Relaxed structures: Pm-3m BaNbO3(110) on Fm-3m CaO(100)

3 cells of BaNbO3(110) on 6 of CaO(100), with [1-11] along [011]; the film is strained by +1.6% and −4.2% in the plane and +1.4% along its normal. The learned potential PET-MAD placed the film on the substrate, for up to three pairs of terminations. DFT then relaxed up to 6 Å on each side of the interface, with the rest of the substrate held and the rest of the film rigid, and the same atoms of each slab alone.

The interface (12 Ba, 48 Ca, 12 Nb and 84 O atoms), relaxed in r2SCAN+rVV10:
156
Lattice="6.7783 0 0 0 10.1675 0 0 0 43.2" pbc="T T F"
Ca 1.696 1.692 6.565
Ca 5.085 1.692 6.565
O -0.001 3.386 6.596
O 3.389 3.386 6.596
Ca 1.696 5.081 6.565
Ca 5.085 5.081 6.565
O -0.001 6.775 6.596
O 3.389 6.775 6.596
Ca 1.696 8.47 6.565
Ca 5.085 8.47 6.565
O -0.001 10.165 6.596
O 3.389 10.165 6.596
O 1.694 1.694 8.941
O 5.083 1.694 8.941
Ca 0.001 3.388 8.931
Ca 3.39 3.388 8.931
O 1.694 5.084 8.941
O 5.083 5.084 8.941
Ca 0.001 6.777 8.931
Ca 3.39 6.777 8.931
O 1.694 8.473 8.941
O 5.083 8.473 8.941
Ca 0.001 10.166 8.931
Ca 3.39 10.166 8.931
O 0 0 11.323
O 3.389 0 11.323
Ca 1.695 1.695 11.323
Ca 5.084 1.695 11.323
O 0 3.389 11.323
O 3.389 3.389 11.323
Ca 1.695 5.084 11.323
Ca 5.084 5.084 11.323
O 0 6.778 11.323
O 3.389 6.778 11.323
Ca 1.695 8.473 11.323
Ca 5.084 8.473 11.323
Ca 0 0 13.72
Ca 3.389 0 13.72
O 1.695 1.695 13.72
O 5.084 1.695 13.72
Ca 0 3.389 13.72
Ca 3.389 3.389 13.72
O 1.695 5.084 13.72
O 5.084 5.084 13.72
Ca 0 6.778 13.72
Ca 3.389 6.778 13.72
O 1.695 8.473 13.72
O 5.084 8.473 13.72
O 0 0 16.116
O 3.389 0 16.116
Ca 1.695 1.695 16.116
Ca 5.084 1.695 16.116
O 0 3.389 16.116
O 3.389 3.389 16.116
Ca 1.695 5.084 16.116
Ca 5.084 5.084 16.116
O 0 6.778 16.116
O 3.389 6.778 16.116
Ca 1.695 8.473 16.116
Ca 5.084 8.473 16.116
Ca 0 0 18.513
Ca 3.389 0 18.513
O 1.695 1.695 18.513
O 5.084 1.695 18.513
Ca 0 3.389 18.513
Ca 3.389 3.389 18.513
O 1.695 5.084 18.513
O 5.084 5.084 18.513
Ca 0 6.778 18.513
Ca 3.389 6.778 18.513
O 1.695 8.473 18.513
O 5.084 8.473 18.513
Ca 1.689 1.702 20.783
O 3.369 0.031 20.906
O 0.006 3.339 20.94
O 3.337 3.349 20.944
Ca 1.675 5.051 20.942
Ca 5.061 5.087 20.857
O 3.376 6.795 20.897
O 6.774 6.793 20.871
Ca 1.688 8.485 20.903
Ca 5.104 8.469 20.914
O 0.026 0.042 20.991
Ca 5.066 1.695 20.968
O 5.006 5.195 23.051
Ca 3.35 6.756 23.246
O 1.752 8.544 23.165
O 4.984 1.655 23.267
O 1.63 4.975 23.262
Ca 6.773 6.767 23.288
O 5.114 8.477 23.331
Ca 3.505 10.045 23.309
Ca 6.553 3.469 23.395
Ca 3.48 3.551 23.538
Ca 0.008 10.071 23.514
O 0.857 1.932 24.791
O 5.193 3.861 25.352
O 0.583 7.107 25.439
O 3.045 0.319 25.469
Nb 1.754 1.364 26.419
O 0.423 9.813 26.378
Ba 5.123 1.434 26.47
O 2.863 2.984 26.548
Ba 0.758 4.736 26.506
Nb 4.152 4.741 26.635
O 4.974 6.487 26.594
Ba 2.797 8.162 26.606
Nb 6.3 8.07 26.651
O 0.529 2.202 27.912
O 5.041 9.016 28.003
O 2.705 0.504 28.108
O 2.802 5.583 28.061
O 4.959 3.86 28.209
O 0.436 7.296 28.171
O 5.067 1.306 29.5
Ba 2.788 2.983 29.496
Nb 6.197 3.003 29.511
O 0.544 4.693 29.497
Nb 1.681 6.381 29.525
O 2.799 8.104 29.495
Ba 0.529 9.824 29.524
Nb 3.916 9.8 29.489
Ba 5.052 6.402 29.569
O 2.805 0.46 30.974
O 0.544 2.158 30.972
O 5.065 3.849 30.974
O 2.804 5.547 30.972
O 0.546 7.238 30.974
O 5.063 8.936 30.972
O 2.804 3.007 32.439
O 5.064 6.396 32.439
O 0.545 9.785 32.439
Nb 1.675 1.311 32.451
Ba 5.041 1.317 32.463
Ba 0.522 4.706 32.463
Nb 3.934 4.7 32.451
Ba 2.782 8.095 32.463
Nb 6.194 8.089 32.451
O 0.476 2.189 33.802
O 2.735 5.579 33.802
O 4.995 8.968 33.802
O 2.768 0.507 33.936
O 5.027 3.897 33.936
O 0.508 7.286 33.936
O 5.059 1.317 35.349
O 0.54 4.706 35.349
O 2.799 8.095 35.349
Nb 6.37 2.944 35.385
Nb 1.851 6.334 35.385
Nb 4.11 9.723 35.385
Ba 2.913 3.047 35.542
Ba 5.173 6.436 35.542
Ba 0.654 9.825 35.542
O 0.661 2.14 36.627
O 2.92 5.529 36.627
O 5.18 8.918 36.627

The strained slab of Pm-3m BaNbO3(110) alone (12 Ba, 12 Nb and 36 O atoms), relaxed in r2SCAN+rVV10:
60
Lattice="6.7783 0 0 0 10.1675 0 0 0 25.6" pbc="T T F"
O 2.878 0.452 7.181
O 5.137 3.841 7.181
O 0.618 7.23 7.181
Ba 5.134 1.385 8.243
Ba 0.616 4.774 8.243
Ba 2.875 8.163 8.242
Nb 1.834 1.309 8.404
O 2.717 3.059 8.425
Nb 4.094 4.698 8.404
O 4.977 6.448 8.425
Nb 6.353 8.088 8.404
O 0.458 9.837 8.425
O 0.456 2.243 9.846
O 2.715 5.633 9.846
O 4.974 9.022 9.846
O 2.647 0.513 10.005
O 4.906 3.902 10.005
O 0.387 7.292 10.005
O 5.01 1.329 11.324
Ba 2.74 3.032 11.346
Nb 6.148 3.016 11.321
O 0.491 4.718 11.324
Nb 1.629 6.405 11.321
Ba 4.999 6.422 11.346
O 2.75 8.107 11.324
Ba 0.48 9.811 11.346
Nb 3.889 9.794 11.321
O 2.759 0.472 12.797
O 0.498 2.17 12.796
O 5.018 3.862 12.797
O 2.757 5.559 12.796
O 0.499 7.251 12.797
O 5.016 8.948 12.796
Nb 1.628 1.323 14.275
Ba 4.995 1.329 14.286
O 2.758 3.019 14.262
Ba 0.476 4.718 14.286
Nb 3.888 4.712 14.275
O 5.017 6.408 14.262
Ba 2.735 8.108 14.286
Nb 6.147 8.101 14.275
O 0.498 9.797 14.262
O 0.429 2.202 15.626
O 2.688 5.591 15.626
O 4.948 8.98 15.626
O 2.721 0.52 15.759
O 4.981 3.909 15.759
O 0.462 7.298 15.759
O 5.012 1.329 17.172
Nb 6.323 2.957 17.208
O 0.493 4.718 17.172
Nb 1.804 6.346 17.208
O 2.753 8.108 17.172
Nb 4.064 9.735 17.208
Ba 2.866 3.059 17.366
Ba 5.126 6.448 17.366
Ba 0.607 9.838 17.366
O 0.614 2.152 18.45
O 2.874 5.542 18.45
O 5.133 8.931 18.45
